Relaxed crystal structures

Ni2HfSb (P63/mmc), relaxed in PBEsol:
{"group": "P6_3/mmc", "cell": {"a": 4.169, "c": 8.137}, "sites": [["Ni", "4f", "1/3", "2/3", 0.5959], ["Hf", "2c", "1/3", "2/3", 0.25], ["Sb", "2a", 0, 0, 0]]}
